Relaxed structures: Pa-3 PtAs2(110) on Fm-3m ZrO2(110)

1 cell of PtAs2(110) on 3 of ZrO2(110), with [001] along [1-1-2]; the film is strained by +3.8% and +3.8% in the plane and −2.6% along its normal. The learned potential PET-MAD placed the film on the substrate, for up to three pairs of terminations. DFT then relaxed up to 6 Å on each side of the interface, with the rest of the substrate held and the rest of the film rigid, and the same atoms of each slab alone.

The interface (44 As, 66 O, 22 Pt and 33 Zr atoms), relaxed in r2SCAN+rVV10:
165
Lattice="3.5926 5.0807 0 -7.1852 5.0807 0 0 0 56" pbc="T T F"
O -5.389 3.863 6.95
O -1.797 3.863 6.95
O 1.796 3.863 6.95
O -5.389 6.308 6.95
O -1.796 6.308 6.95
O 1.797 6.308 6.95
Zr -3.592 5.079 7.214
Zr 0.001 5.079 7.214
Zr -3.592 10.16 7.214
Zr -1.795 2.539 8.604
Zr -5.387 7.62 8.604
Zr -1.795 7.62 8.604
O 0.001 1.272 8.787
O -3.591 3.796 8.786
O 0.002 3.796 8.786
O -3.592 6.353 8.787
O 0.001 6.353 8.787
O -3.591 8.877 8.786
O -1.796 1.271 10.581
O -5.389 3.819 10.581
O -1.796 3.819 10.581
O 1.797 3.819 10.581
O -5.388 6.352 10.581
O -1.796 6.352 10.581
Zr 0 0 10.654
Zr -3.593 5.081 10.654
Zr 0 5.081 10.654
O 0 1.27 12.369
Zr -1.796 2.54 12.369
Zr 1.796 2.54 12.369
O -3.593 3.81 12.369
O 0 3.81 12.369
O -3.593 6.351 12.369
O 0 6.351 12.369
Zr -1.796 7.621 12.369
O -3.593 8.891 12.369
Zr 0 0 14.165
O -1.796 1.27 14.165
O -5.389 3.811 14.165
O -1.796 3.811 14.165
O 1.796 3.81 14.165
Zr -3.593 5.081 14.165
Zr 0 5.081 14.165
O -5.389 6.351 14.165
O -1.796 6.351 14.165
O 0 1.27 15.962
Zr -1.796 2.54 15.962
Zr 1.796 2.54 15.962
O -3.593 3.81 15.962
O 0 3.81 15.962
O -3.593 6.351 15.962
O 0 6.351 15.962
Zr -1.796 7.621 15.962
O -3.593 8.891 15.962
Zr 0 0 17.758
O -1.796 1.27 17.758
O -5.389 3.811 17.758
O -1.796 3.811 17.758
O 1.796 3.81 17.758
Zr -3.593 5.081 17.758
Zr 0 5.081 17.758
O -5.389 6.351 17.758
O -1.796 6.351 17.758
O 0 1.27 19.554
Zr -1.796 2.54 19.554
Zr 1.796 2.54 19.554
O -3.593 3.81 19.554
O 0 3.81 19.554
O -3.593 6.351 19.554
O 0 6.351 19.554
Zr -1.796 7.621 19.554
O -3.593 8.891 19.554
O -1.825 4.014 21.23
Zr -7.156 5.111 21.318
Zr -3.585 5.083 21.348
Zr -0.087 5.098 21.31
O -5.447 6.482 21.298
O -1.648 1.437 21.427
O 1.789 3.944 21.36
O -5.364 3.972 21.359
O -1.829 6.523 21.419
Zr 1.784 2.588 23.017
O -0.084 3.668 23.035
O 0.051 6.208 23.106
O -3.597 8.742 23.092
O -3.513 3.631 23.165
O -3.78 6.208 23.209
Zr -1.743 7.633 23.308
O 0.208 1.125 23.395
Zr -1.777 2.381 23.399
O 1.72 3.661 24.838
Zr -0.041 4.953 24.762
O -5.412 4.06 24.88
Zr 3.401 4.813 24.867
Zr -3.465 4.997 24.882
O -1.719 6.309 24.859
O -1.736 3.759 24.996
O 1.758 6.161 24.981
O -4.524 6.437 25.852
As 1.276 1.82 26.794
As -2.754 4.794 27.715
As -0.312 5.068 27.685
Pt -3.287 2.387 27.945
Pt -7.005 5.007 27.879
As -4.745 8.113 28.555
As -1.109 1.847 28.751
Pt 0.26 3.727 29.73
As -5.463 4.908 29.735
Pt -3.351 6.238 29.701
As -1.243 7.63 29.72
As 1.636 5.685 30.687
As -1.955 4.402 30.811
As 0.829 2.428 31.768
Pt -3.337 2.466 31.785
Pt -6.928 5.011 31.791
As -3.904 7.58 31.776
As -1.123 5.606 32.749
As -4.709 4.33 32.867
As -1.899 2.368 33.832
Pt 0.263 3.735 33.839
As 2.431 5.101 33.849
Pt -3.329 6.277 33.841
As -1.948 8.22 34.818
As -5.539 6.945 34.931
Pt -3.327 2.465 35.904
Pt -6.922 5.005 35.907
As -2.75 4.968 35.898
As -0.313 5.042 35.91
As -4.716 8.147 36.878
As -1.117 1.79 36.996
Pt 0.264 3.736 37.97
As -5.491 4.908 37.961
Pt -3.33 6.275 37.968
As -1.162 7.641 37.978
As 1.645 5.68 38.946
As -1.947 4.405 39.06
As 0.843 2.427 40.027
Pt -3.33 2.464 40.036
Pt -6.92 5.005 40.032
As -3.906 7.582 40.039
As -1.123 5.606 41.007
As -4.709 4.33 41.125
As -1.899 2.368 42.09
Pt 0.263 3.735 42.097
As 2.431 5.101 42.107
Pt -3.329 6.277 42.099
As -1.948 8.22 43.075
As -5.539 6.945 43.189
Pt -3.299 2.45 44.143
As -2.714 4.935 44.119
Pt -6.931 5.018 44.187
As -0.272 5.011 44.198
As -4.749 8.171 45.128
As -1.142 1.771 45.351
Pt -3.331 6.277 46.112
As -1.227 7.67 46.071
As -5.432 4.942 46.192
Pt 0.267 3.735 46.327
As 1.53 5.699 47.343
As -2.013 4.404 47.436
Pt -6.945 5.083 48.02
Pt 0.025 7.546 48.084
As -3.808 7.684 48.168
As 0.854 2.325 48.36
As -1.789 6.285 49.091

The strained slab of Pa-3 PtAs2(110) alone (44 As and 22 Pt atoms), relaxed in r2SCAN+rVV10:
66
Lattice="3.5926 5.0807 0 -7.1852 5.0807 0 0 0 35.84" pbc="T T F"
As -4.963 6.241 6.774
As -0.309 5.158 7.522
As -2.871 4.895 7.669
Pt -3.32 2.422 7.844
Pt -6.73 4.942 7.817
As -1.017 1.788 8.527
As -4.658 8.088 8.455
Pt 0.244 3.722 9.559
As -1.198 7.574 9.702
As -5.422 4.855 9.781
Pt -3.323 6.235 9.751
As 1.677 5.678 10.522
As -1.914 4.369 10.755
Pt -3.292 2.432 11.718
As 0.817 2.433 11.674
Pt -6.927 4.993 11.734
As -3.911 7.58 11.758
As -1.101 5.582 12.698
As -4.686 4.305 12.816
As -1.876 2.343 13.781
Pt 0.285 3.71 13.788
As 2.454 5.076 13.798
Pt -3.306 6.252 13.79
As -1.925 8.195 14.767
As -5.517 6.921 14.88
As -2.727 4.943 15.848
Pt -3.304 2.44 15.853
Pt -6.9 4.98 15.856
As -0.29 5.017 15.86
As -4.693 8.122 16.827
As -1.094 1.765 16.945
Pt 0.286 3.712 17.919
As -5.469 4.883 17.91
Pt -3.307 6.25 17.917
As -1.139 7.616 17.927
As 1.667 5.655 18.895
As -1.924 4.38 19.009
Pt -3.307 2.439 19.985
As 0.865 2.402 19.977
Pt -6.897 4.98 19.982
As -3.883 7.557 19.988
As -1.101 5.582 20.956
As -4.686 4.305 21.074
As -1.876 2.343 22.039
Pt 0.285 3.71 22.046
Pt -3.306 6.252 22.048
As 2.454 5.076 22.056
As -1.925 8.195 23.024
As -5.517 6.921 23.138
Pt -3.277 2.425 24.092
As -2.692 4.911 24.068
Pt -6.909 4.993 24.136
As -0.249 4.986 24.147
As -4.726 8.146 25.077
As -1.119 1.746 25.3
As -1.204 7.645 26.02
As -5.41 4.917 26.141
Pt -3.309 6.252 26.061
Pt 0.29 3.71 26.276
As 1.552 5.674 27.293
As -1.99 4.38 27.385
Pt -6.922 5.058 27.97
Pt 0.048 7.522 28.033
As -3.785 7.66 28.117
As 0.876 2.301 28.309
As -1.767 6.26 29.04
